Relaxed structures from a DFT study of one Ti atom on free-standing monolayer 1H-MoSe2 with two Se vacancies, one in each face and as close as they can be

They can include metastable forms and reference structures, such as a clean host or a free molecule. Learned potentials proposed many of the starting structures, and made any amorphous part.

A slab (Mo27Se52Ti), relaxed in r2SCAN+rVV10:
80
Lattice="14.8664 8.5831 0 -14.8664 8.5831 0 0 0 17" pbc="T T F"
Se -1.6 2.836 6.773
Se 1.598 2.836 6.774
Se -4.94 2.875 6.812
Se 4.937 2.875 6.812
Se -6.605 5.745 6.818
Se -3.294 5.724 6.817
Se -0.001 5.734 6.816
Se 3.292 5.724 6.817
Se 6.602 5.745 6.818
Se -9.922 5.752 6.815
Se 9.919 5.751 6.815
Se -11.634 8.587 6.773
Se -8.285 8.609 6.817
Se -4.957 8.607 6.825
Se -1.654 8.61 6.818
Se 1.651 8.61 6.818
Se 4.954 8.607 6.825
Se 8.282 8.609 6.816
Se 11.631 8.586 6.772
Se -6.612 11.466 6.818
Se -3.291 11.488 6.816
Se -0.001 11.487 6.811
Se 3.289 11.488 6.816
Se 6.609 11.466 6.818
Se -1.638 14.397 6.77
Se 1.636 14.397 6.771
Mo -1.525 0.903 8.414
Mo 1.522 0.903 8.416
Mo 11.598 6.72 8.449
Mo -0.001 15.429 8.411
Mo -6.599 3.833 8.472
Mo -3.275 3.797 8.46
Mo -0.001 3.797 8.452
Mo 3.272 3.798 8.461
Mo 6.597 3.833 8.472
Mo -11.6 6.721 8.45
Mo -8.268 6.701 8.47
Mo -4.948 6.689 8.476
Mo -1.65 6.692 8.471
Mo 1.648 6.692 8.471
Mo 4.945 6.689 8.476
Mo 8.266 6.701 8.47
Mo -9.963 9.555 8.461
Mo -6.623 9.559 8.476
Mo -3.299 9.574 8.476
Mo -0.001 9.571 8.472
Mo 3.297 9.574 8.476
Mo 6.62 9.559 8.475
Mo 9.96 9.555 8.46
Mo -4.951 12.428 8.47
Mo 4.949 12.428 8.47
Mo -1.633 12.468 8.46
Mo 1.63 12.468 8.46
Se -1.592 2.768 10.118
Se 1.589 2.769 10.12
Se -4.934 2.871 10.116
Se 4.932 2.872 10.117
Se -6.609 5.744 10.128
Se -3.29 5.713 10.123
Se -0.001 5.718 10.114
Se 3.287 5.713 10.124
Se 6.607 5.744 10.128
Se -9.937 5.76 10.113
Se 9.934 5.76 10.113
Se -11.695 8.611 10.118
Se -8.297 8.611 10.123
Se -4.957 8.607 10.126
Se -1.651 8.607 10.129
Se 1.649 8.608 10.129
Se 4.954 8.607 10.126
Se 8.294 8.611 10.123
Se 11.693 8.611 10.117
Se -6.61 11.47 10.128
Se -3.284 11.498 10.123
Se -0.001 11.494 10.117
Se 3.281 11.498 10.123
Se 6.608 11.47 10.128
Se -1.583 14.441 10.115
Se 1.581 14.44 10.115
Ti -0.004 0.018 10.229

A slab (Mo27Se52Ti, net moment 2 μB), relaxed in r2SCAN+rVV10:
80
Lattice="14.8664 8.5831 0 -14.8664 8.5831 0 0 0 17" pbc="T T F"
Se -1.601 2.809 6.771
Se 1.599 2.808 6.771
Se -6.605 5.718 6.818
Se -3.294 5.697 6.816
Se -0.001 5.709 6.814
Se 3.292 5.697 6.816
Se 6.603 5.718 6.818
Se -11.632 8.56 6.771
Se -8.285 8.583 6.817
Se -4.957 8.58 6.824
Se -1.654 8.584 6.817
Se 1.652 8.584 6.817
Se 4.955 8.58 6.824
Se 8.282 8.582 6.817
Se 11.629 8.56 6.771
Se -9.928 11.431 6.812
Se -6.611 11.439 6.818
Se 6.609 11.439 6.818
Se 9.926 11.431 6.811
Se -3.291 11.461 6.816
Se -0.002 11.46 6.81
Se 3.289 11.461 6.815
Se -4.948 14.308 6.815
Se 4.945 14.308 6.815
Se -1.638 14.371 6.77
Se 1.636 14.372 6.771
Mo -0.001 3.771 8.449
Mo -13.344 9.459 8.413
Mo 13.341 9.459 8.412
Mo -3.269 15.277 8.449
Mo 3.267 15.277 8.449
Mo -0.002 15.403 8.411
Mo -3.276 3.77 8.459
Mo 3.273 3.771 8.46
Mo -8.268 6.674 8.47
Mo -4.948 6.661 8.475
Mo -1.65 6.665 8.469
Mo 1.648 6.665 8.469
Mo 4.946 6.662 8.475
Mo 8.266 6.674 8.47
Mo -9.963 9.529 8.461
Mo -6.622 9.532 8.476
Mo -3.3 9.547 8.475
Mo -0.001 9.545 8.471
Mo 3.297 9.547 8.475
Mo 6.62 9.532 8.475
Mo 9.96 9.529 8.46
Mo -8.269 12.39 8.473
Mo -4.951 12.401 8.47
Mo -1.633 12.441 8.459
Mo 1.63 12.441 8.459
Mo 4.949 12.401 8.469
Mo 8.267 12.389 8.472
Se -1.591 2.741 10.113
Se 1.588 2.741 10.115
Se -6.608 5.717 10.128
Se -3.289 5.685 10.122
Se -0.001 5.691 10.112
Se 3.287 5.686 10.122
Se 6.606 5.717 10.129
Se -11.696 8.584 10.117
Se -8.297 8.583 10.123
Se -4.957 8.58 10.126
Se -1.651 8.58 10.128
Se 1.649 8.581 10.128
Se 4.954 8.58 10.126
Se 8.294 8.584 10.123
Se 11.694 8.584 10.117
Se -9.935 11.428 10.117
Se -6.609 11.443 10.129
Se 6.607 11.443 10.128
Se 9.933 11.428 10.117
Se -3.283 11.471 10.123
Se -0.001 11.467 10.116
Se 3.281 11.471 10.122
Se -4.932 14.316 10.113
Se 4.93 14.316 10.113
Se -1.584 14.414 10.116
Se 1.581 14.414 10.114
Ti -0.002 17.163 10.23

A slab (Mo27Se52Ti, net moment 2 μB), relaxed in r2SCAN+rVV10:
80
Lattice="14.8664 8.5831 0 -14.8664 8.5831 0 0 0 17" pbc="T T F"
Se -1.635 2.823 6.762
Se 1.63 2.823 6.761
Se -6.613 5.702 6.802
Se -3.304 5.697 6.804
Se -0.002 5.716 6.799
Se 3.3 5.697 6.803
Se 6.609 5.702 6.802
Se -11.67 8.552 6.769
Se -8.297 8.57 6.802
Se -4.968 8.564 6.809
Se -1.655 8.572 6.816
Se 1.651 8.572 6.816
Se 4.964 8.564 6.809
Se 8.293 8.57 6.802
Se 11.666 8.552 6.769
Se -9.931 11.425 6.807
Se -6.611 11.426 6.807
Se -3.293 11.431 6.826
Se 3.289 11.431 6.826
Se 6.607 11.426 6.807
Se 9.927 11.425 6.807
Se -4.937 14.291 6.822
Se 4.933 14.291 6.822
Se -0.002 11.433 6.851
Se -1.61 14.319 6.855
Se 1.605 14.318 6.855
Mo -0.003 16.846 7.001
Mo -1.534 0.962 8.397
Mo 1.53 0.962 8.397
Mo -0.002 3.785 8.438
Mo -3.286 3.786 8.465
Mo 3.282 3.786 8.465
Mo -8.268 6.66 8.458
Mo -4.96 6.65 8.461
Mo -1.658 6.656 8.461
Mo 1.653 6.656 8.461
Mo 4.956 6.65 8.46
Mo 8.264 6.66 8.458
Mo -9.97 9.518 8.455
Mo -6.631 9.516 8.46
Mo -3.318 9.513 8.472
Mo -0.002 9.514 8.484
Mo 3.313 9.513 8.472
Mo 6.627 9.516 8.46
Mo 9.965 9.519 8.455
Mo -8.27 12.376 8.46
Mo -4.958 12.377 8.472
Mo -1.659 12.373 8.512
Mo 1.655 12.372 8.512
Mo 4.954 12.377 8.472
Mo 8.266 12.376 8.461
Mo -3.289 15.257 8.489
Mo 3.285 15.257 8.489
Ti -0.002 15.127 8.669
Se -1.588 2.816 10.136
Se 1.584 2.816 10.135
Se -6.612 5.702 10.117
Se -3.302 5.693 10.119
Se -0.002 5.693 10.104
Se 3.298 5.693 10.119
Se 6.608 5.702 10.117
Se -11.685 8.581 10.104
Se -8.302 8.572 10.111
Se -4.979 8.556 10.119
Se -1.663 8.554 10.13
Se 1.659 8.554 10.13
Se 4.975 8.556 10.119
Se 8.298 8.572 10.111
Se 11.68 8.581 10.104
Se -9.935 11.418 10.113
Se -6.622 11.421 10.12
Se -3.324 11.406 10.142
Se 3.321 11.406 10.143
Se 6.618 11.421 10.121
Se 9.931 11.418 10.113
Se -4.968 14.295 10.119
Se 4.964 14.295 10.119
Se -0.002 11.415 10.156
Se -1.732 14.27 10.239
Se 1.728 14.27 10.239

A slab (Mo27Se52Ti), relaxed in r2SCAN+rVV10:
80
Lattice="14.8664 8.5831 0 -14.8664 8.5831 0 0 0 17" pbc="T T F"
Se -1.886 14.09 6.644
Se 1.632 3.104 6.67
Se 4.91 2.876 6.848
Se -6.616 5.67 6.846
Se -3.303 5.652 6.843
Se 6.587 5.72 6.841
Se -0.03 5.778 6.84
Se 3.317 5.811 6.828
Se -5.033 8.503 6.839
Se -11.774 8.605 6.843
Se -1.704 8.557 6.842
Se 1.646 8.602 6.842
Se 4.973 8.617 6.842
Se 8.326 8.561 6.849
Se -3.422 11.32 6.821
Se -6.668 11.397 6.845
Se -0.062 11.392 6.845
Se 6.623 11.41 6.846
Se 9.957 11.385 6.849
Se 5.007 14.233 6.76
Se -5.007 14.267 6.847
Se -1.548 2.736 6.864
Se 11.79 8.549 6.895
Se -8.363 8.56 6.854
Se 3.252 11.474 6.853
Se 1.534 14.406 6.856
Mo -1.313 0.869 8.5
Mo 1.676 1.537 8.5
Mo -3.255 3.74 8.5
Mo 6.567 3.804 8.5
Mo 0.019 3.874 8.5
Mo 3.309 3.931 8.5
Mo -8.295 6.624 8.5
Mo -4.97 6.606 8.5
Mo -1.686 6.669 8.5
Mo 1.647 6.71 8.5
Mo 4.958 6.72 8.5
Mo 8.239 6.651 8.5
Mo -6.68 9.479 8.5
Mo -3.396 9.456 8.5
Mo -0.035 9.507 8.5
Mo 6.648 9.519 8.5
Mo 10.015 9.489 8.5
Mo -10.01 9.551 8.5
Mo 3.302 9.559 8.5
Mo -1.786 12.228 8.5
Mo -5.013 12.335 8.5
Mo 8.282 12.347 8.5
Mo 1.555 12.388 8.5
Mo 4.959 12.389 8.5
Ti -0.526 14.664 8.5
Mo 3.493 15.101 8.5
Mo -3.321 15.184 8.5
Mo 1.3 16.411 8.5
Se -1.548 2.736 10.136
Se 11.79 8.549 10.105
Se -8.363 8.561 10.146
Se 3.252 11.474 10.148
Se 1.534 14.406 10.144
Se 4.91 2.876 10.152
Se -6.616 5.67 10.154
Se -3.303 5.652 10.157
Se 6.587 5.72 10.159
Se -0.03 5.778 10.16
Se 3.317 5.811 10.172
Se -5.033 8.503 10.161
Se -11.774 8.605 10.157
Se -1.704 8.557 10.159
Se 1.646 8.602 10.158
Se 4.973 8.616 10.159
Se 8.326 8.561 10.152
Se -3.422 11.32 10.179
Se -6.668 11.396 10.155
Se -0.062 11.392 10.156
Se 6.623 11.41 10.155
Se 9.957 11.385 10.152
Se 5.007 14.233 10.24
Se -5.007 14.267 10.153
Se 1.631 3.104 10.33
Se -1.885 14.09 10.356

A slab (Mo27Se52Ti, net moment 2 μB), relaxed in r2SCAN+rVV10:
80
Lattice="14.8664 8.5831 0 -14.8664 8.5831 0 0 0 17" pbc="T T F"
Se -3.514 11.293 6.722
Se -1.862 14.224 6.709
Se 1.69 14.415 6.746
Se 1.642 2.871 6.783
Se 4.929 2.902 6.818
Se -9.885 5.713 6.829
Se -6.603 5.66 6.841
Se 6.593 5.744 6.842
Se 3.298 5.76 6.837
Se -5.012 8.487 6.825
Se -8.286 8.557 6.812
Se -1.653 8.582 6.843
Se -11.584 8.652 6.781
Se -6.696 11.408 6.822
Se 3.385 11.436 6.785
Se -1.575 2.738 6.86
Se -3.277 5.66 6.85
Se 0.01 5.716 6.856
Se 9.857 5.692 6.875
Se 1.647 8.635 6.855
Se 4.977 8.601 6.87
Se 8.331 8.584 6.88
Se 11.754 8.55 6.924
Se 6.657 11.419 6.857
Se 9.978 11.391 6.876
Se -0.018 11.578 6.94
Mo 0.344 16.273 8.117
Mo -11.52 6.767 8.446
Mo 1.635 1.027 8.463
Mo -3.253 3.764 8.53
Mo 0.032 3.777 8.502
Mo 3.291 3.845 8.49
Mo 6.563 3.823 8.489
Mo -4.962 6.603 8.495
Mo -8.259 6.655 8.489
Mo -1.65 6.666 8.498
Mo 1.659 6.707 8.501
Mo 4.949 6.687 8.509
Mo 8.238 6.667 8.519
Mo -6.657 9.49 8.479
Mo -3.388 9.46 8.48
Mo 6.651 9.531 8.524
Mo 10.01 9.505 8.547
Mo -9.912 9.579 8.468
Mo -0.014 9.572 8.499
Mo 3.32 9.583 8.516
Mo -2.07 12.185 8.498
Mo -5.05 12.307 8.492
Mo 1.908 12.446 8.497
Mo 4.99 12.386 8.503
Mo 8.301 12.356 8.519
Ti -0.252 13.813 8.501
Mo -3.328 15.188 8.527
Mo -1.408 0.914 8.574
Se 4.93 2.882 10.146
Se -9.929 5.743 10.134
Se 0.011 5.719 10.146
Se -5.017 8.499 10.141
Se -8.297 8.57 10.142
Se -1.665 8.587 10.14
Se -11.577 8.655 10.122
Se -6.699 11.394 10.149
Se -0.013 11.574 10.06
Se 1.518 14.669 10.06
Se -4.9 2.829 10.188
Se -1.56 2.806 10.202
Se 1.648 2.855 10.194
Se -6.614 5.687 10.161
Se -3.281 5.694 10.162
Se 3.291 5.744 10.164
Se 6.583 5.72 10.17
Se 11.74 8.518 10.167
Se 1.635 8.63 10.156
Se 4.968 8.593 10.165
Se 8.311 8.572 10.184
Se -3.52 11.261 10.246
Se 6.642 11.436 10.176
Se 3.377 11.467 10.234
Se -5.015 14.244 10.153
Se -1.908 14.062 10.291

A slab (Mo27Se52Ti, net moment 2 μB), relaxed in r2SCAN+rVV10:
80
Lattice="14.8664 8.5831 0 -14.8664 8.5831 0 0 0 17" pbc="T T F"
Se -0.001 11.416 6.844
Se -1.73 14.271 6.761
Se 1.73 14.27 6.761
Se -1.587 2.818 6.861
Se 1.585 2.813 6.865
Se -6.611 5.702 6.881
Se -3.301 5.694 6.879
Se -0.001 5.692 6.895
Se 3.299 5.692 6.881
Se 6.609 5.701 6.883
Se -11.684 8.582 6.896
Se -8.301 8.572 6.888
Se -4.978 8.557 6.879
Se -1.662 8.554 6.869
Se 1.66 8.554 6.869
Se 4.976 8.555 6.88
Se 8.298 8.572 6.888
Se 11.679 8.581 6.893
Se -9.934 11.418 6.886
Se -6.621 11.422 6.879
Se -3.323 11.407 6.857
Se 3.322 11.406 6.856
Se 6.619 11.42 6.878
Se 9.931 11.418 6.885
Se -4.966 14.295 6.882
Se 4.965 14.295 6.881
Ti 0 15.126 8.331
Mo -3.286 3.787 8.533
Mo 3.283 3.785 8.535
Mo 4.957 6.65 8.539
Mo -8.266 6.66 8.541
Mo -4.959 6.651 8.538
Mo -1.657 6.657 8.537
Mo 1.655 6.656 8.538
Mo 8.265 6.66 8.542
Mo -9.968 9.519 8.544
Mo -6.63 9.517 8.539
Mo -3.316 9.514 8.527
Mo -0.001 9.515 8.515
Mo 3.314 9.513 8.527
Mo 6.628 9.516 8.539
Mo 9.966 9.519 8.544
Mo -8.269 12.376 8.539
Mo -4.956 12.378 8.528
Mo -1.658 12.374 8.488
Mo 1.657 12.372 8.487
Mo 4.955 12.377 8.527
Mo 8.266 12.376 8.538
Mo -3.288 15.259 8.511
Mo 3.287 15.258 8.51
Mo -1.537 0.965 8.598
Mo 1.53 0.96 8.605
Mo -0.001 3.785 8.561
Mo -0.012 16.848 9.998
Se 0 11.433 10.148
Se -1.608 14.32 10.146
Se 1.607 14.318 10.144
Se -1.635 2.824 10.236
Se 1.63 2.822 10.239
Se -6.612 5.702 10.197
Se -3.303 5.697 10.195
Se -0.001 5.716 10.2
Se 3.3 5.696 10.196
Se 6.61 5.702 10.198
Se -11.667 8.552 10.23
Se -8.296 8.57 10.197
Se -4.967 8.564 10.19
Se -1.654 8.572 10.183
Se 1.652 8.572 10.183
Se 4.965 8.563 10.19
Se 8.294 8.57 10.197
Se 11.666 8.554 10.23
Se -9.93 11.424 10.192
Se -6.61 11.427 10.193
Se -3.292 11.431 10.174
Se 3.291 11.43 10.174
Se 6.608 11.426 10.192
Se 9.928 11.425 10.191
Se -4.935 14.292 10.178
Se 4.934 14.291 10.177

A slab (Mo27Se52Ti), relaxed in r2SCAN+rVV10:
80
Lattice="14.8664 8.5831 0 -14.8664 8.5831 0 0 0 17" pbc="T T F"
Se -1.798 2.991 6.742
Se -11.33 8.411 6.683
Se -6.579 5.728 6.837
Se -0.046 5.725 6.84
Se 6.571 5.696 6.844
Se -3.338 5.809 6.827
Se 4.893 8.525 6.844
Se 8.168 8.55 6.819
Se -8.152 8.572 6.831
Se -1.646 8.636 6.837
Se 1.623 8.561 6.848
Se 11.425 8.609 6.773
Se -4.91 8.652 6.837
Se 3.294 11.424 6.841
Se 6.592 11.393 6.835
Se -6.593 11.482 6.842
Se -3.253 11.544 6.845
Se 5.052 14.224 6.836
Se 1.731 14.362 6.81
Se 1.49 2.587 6.898
Se 3.237 5.605 6.856
Se 9.941 5.767 6.865
Se -9.937 11.389 6.857
Se 0.008 11.504 6.851
Se 9.841 11.459 6.854
Se -1.488 14.53 6.888
Ti -0.012 1 8.505
Mo -2.129 1.256 8.502
Mo 3.221 3.675 8.5
Mo -0.173 3.833 8.501
Mo -3.388 3.925 8.501
Mo -11.435 6.611 8.499
Mo 1.61 6.631 8.5
Mo 4.894 6.611 8.5
Mo -8.199 6.664 8.499
Mo -4.953 6.741 8.499
Mo -1.677 6.725 8.5
Mo 8.222 6.675 8.5
Mo 11.607 6.789 8.5
Mo -12.726 9.159 8.501
Mo -9.803 9.463 8.499
Mo 3.27 9.513 8.5
Mo 6.549 9.487 8.5
Mo 9.772 9.511 8.501
Mo -6.553 9.573 8.499
Mo -3.268 9.616 8.499
Mo -0.004 9.572 8.5
Mo 4.973 12.34 8.499
Mo -8.281 12.38 8.499
Mo -4.935 12.44 8.499
Mo 1.675 12.429 8.499
Mo 8.217 12.4 8.5
Mo -1.602 12.525 8.499
Mo 0.3 15.422 8.5
Se 1.492 2.588 10.104
Se 3.238 5.605 10.144
Se 9.941 5.766 10.134
Se -9.936 11.388 10.141
Se 0.008 11.504 10.148
Se 9.84 11.459 10.147
Se -1.487 14.53 10.112
Se -6.579 5.729 10.162
Se -0.046 5.726 10.161
Se 6.571 5.695 10.155
Se -3.339 5.81 10.173
Se 4.893 8.525 10.156
Se 8.167 8.549 10.181
Se -8.152 8.572 10.166
Se -1.647 8.637 10.162
Se 1.623 8.562 10.152
Se 11.425 8.608 10.229
Se -4.911 8.653 10.161
Se 3.294 11.425 10.158
Se 6.591 11.393 10.164
Se -6.593 11.481 10.156
Se -3.253 11.544 10.153
Se 5.052 14.224 10.162
Se 1.732 14.361 10.189
Se -1.799 2.992 10.261
Se -11.328 8.411 10.317

A slab (Mo27Se52Ti, net moment 2 μB), relaxed in r2SCAN+rVV10:
80
Lattice="14.8664 8.5831 0 -14.8664 8.5831 0 0 0 17" pbc="T T F"
Se -1.682 3.234 6.636
Se -1.656 14.128 6.717
Se 0.02 5.843 6.848
Se -3.379 5.872 6.839
Se -5.045 8.622 6.847
Se -1.669 8.617 6.845
Se 11.787 8.572 6.809
Se -6.666 11.442 6.843
Se -3.353 11.392 6.819
Se 0.033 11.382 6.845
Se 3.362 11.4 6.849
Se 1.705 14.202 6.788
Se -4.954 14.271 6.807
Se 1.567 2.842 6.867
Se -4.95 2.908 6.867
Se 4.894 2.853 6.873
Se -6.665 5.743 6.873
Se 3.315 5.719 6.864
Se 6.628 5.73 6.86
Se -11.802 8.592 6.896
Se -8.369 8.59 6.87
Se 1.703 8.601 6.853
Se 5.023 8.575 6.868
Se 8.375 8.619 6.868
Se 6.62 11.443 6.873
Se 4.909 14.314 6.888
Mo 14.025 8.336 8.14
Mo -3.235 15.129 8.432
Mo 1.396 1.008 8.535
Ti -1.781 1.782 8.499
Mo -6.612 3.825 8.529
Mo 3.261 3.816 8.529
Mo 6.579 3.816 8.514
Mo -3.372 4.006 8.508
Mo -0.004 3.955 8.504
Mo -8.317 6.69 8.533
Mo -1.681 6.744 8.509
Mo 1.682 6.726 8.516
Mo 4.983 6.674 8.519
Mo 8.326 6.685 8.495
Mo -5.027 6.752 8.52
Mo -10.031 9.53 8.526
Mo -3.358 9.535 8.502
Mo 0.017 9.517 8.508
Mo 3.363 9.526 8.525
Mo 6.679 9.533 8.526
Mo -6.691 9.556 8.516
Mo 10.073 9.578 8.497
Mo -1.672 12.289 8.477
Mo 1.707 12.314 8.512
Mo -4.981 12.379 8.488
Mo 4.956 12.385 8.532
Mo 0.001 14.883 8.461
Mo 3.213 15.233 8.535
Se 12.032 8.53 10.013
Se 8.412 8.6 10.149
Se -4.904 14.296 10.133
Se -4.921 2.887 10.161
Se 1.546 2.872 10.192
Se 4.907 2.858 10.171
Se -6.653 5.745 10.184
Se 3.313 5.729 10.178
Se 6.651 5.735 10.159
Se 0.015 5.837 10.171
Se -3.37 5.867 10.187
Se -11.784 8.598 10.152
Se -8.358 8.603 10.182
Se -5.032 8.634 10.178
Se -1.674 8.622 10.167
Se 1.689 8.602 10.181
Se 5.024 8.57 10.181
Se -3.341 11.415 10.158
Se 0.007 11.395 10.156
Se 3.342 11.406 10.201
Se 6.625 11.438 10.188
Se -6.643 11.459 10.169
Se -1.668 14.168 10.18
Se 1.646 14.221 10.225
Se 4.906 14.312 10.184
Se -1.678 3.224 10.364
